Monoclinic HfZrPt16 from first principles

HfZrPt16 was modelled from NbPt8 (I4/mmm; itself a constructed crystal) by replacing Nb by Hf, then replacing 50% of the Hf by Zr in an ordered pattern.

How was it computed?
GPAW relaxed the cell in PBEsol, with GPAW's PBE PAW data sets, plane waves to 550 eV, Gaussian smearing of 0.1 eV. A copy was also relaxed with the machine-learned potential MACE-MPA-0.

Computing times, on virtual CPUs of a shared AMD EPYC server
Method | k-points | One run
PBEsol (GPAW) | 5×5×5 | 8.2 min on 8 CPUs
r2SCAN (VASP) | 5×5×5 | not given
MACE-MPA-0 | n/a | under 1 s on 1 CPU
One run is the wall time to compute the 18-atom cell from scratch, at fixed geometry with those k-points, plus any analysis of its bands, orbitals and charges, which differs between methods.

The density of states is a broadened average over interpolated bands, and can be 20% or more from the value at the Fermi level itself. The k-mesh alone can make changes of about 3% in the density of states, so its trend here is hardly resolved.

Where are the atoms?
{"space_group": "C2/m (No. 12)", "abc_angstrom": [9.258, 8.39, 7.892], "angles": [90, 115.13, 90], "sites": [["Zr", "2a", 0, 0, 0], ["Hf", "2c", 0, 0, 0.5], ["Pt", "8j", 0.3348, 0.3349, 0.1678], ["Pt", "8j", 0.1648, 0.1649, 0.3328], ["Pt", "4i", 0.3323, 0, 0.1662], ["Pt", "4i", 0.332, 0, 0.6659], ["Pt", "4g", 0, 0.3321, 0], ["Pt", "4h", 0, 0.3319, 0.5]]}

What is known of its stability?
At 0 K, MACE-MPA-0 finds no imaginary vibration in a supercell of 72 atoms.

What does the calculation predict?
Method | Formation energy (eV/atom) | Volume per atom (Å³) | Bulk modulus (GPa) | Density of states within 0.4 eV of E_F (states/eV per atom)
PBEsol | −0.516 | 15.42 | n/a | 0.84
MACE-MPA-0 | −0.508 | 16.06 | 241 | n/a

It has no band gap in PBEsol, and the states at the Fermi level are mainly Pt d. The tight-binding model GFN1-xTB disagrees on the volume per atom, giving 18.05 Å³.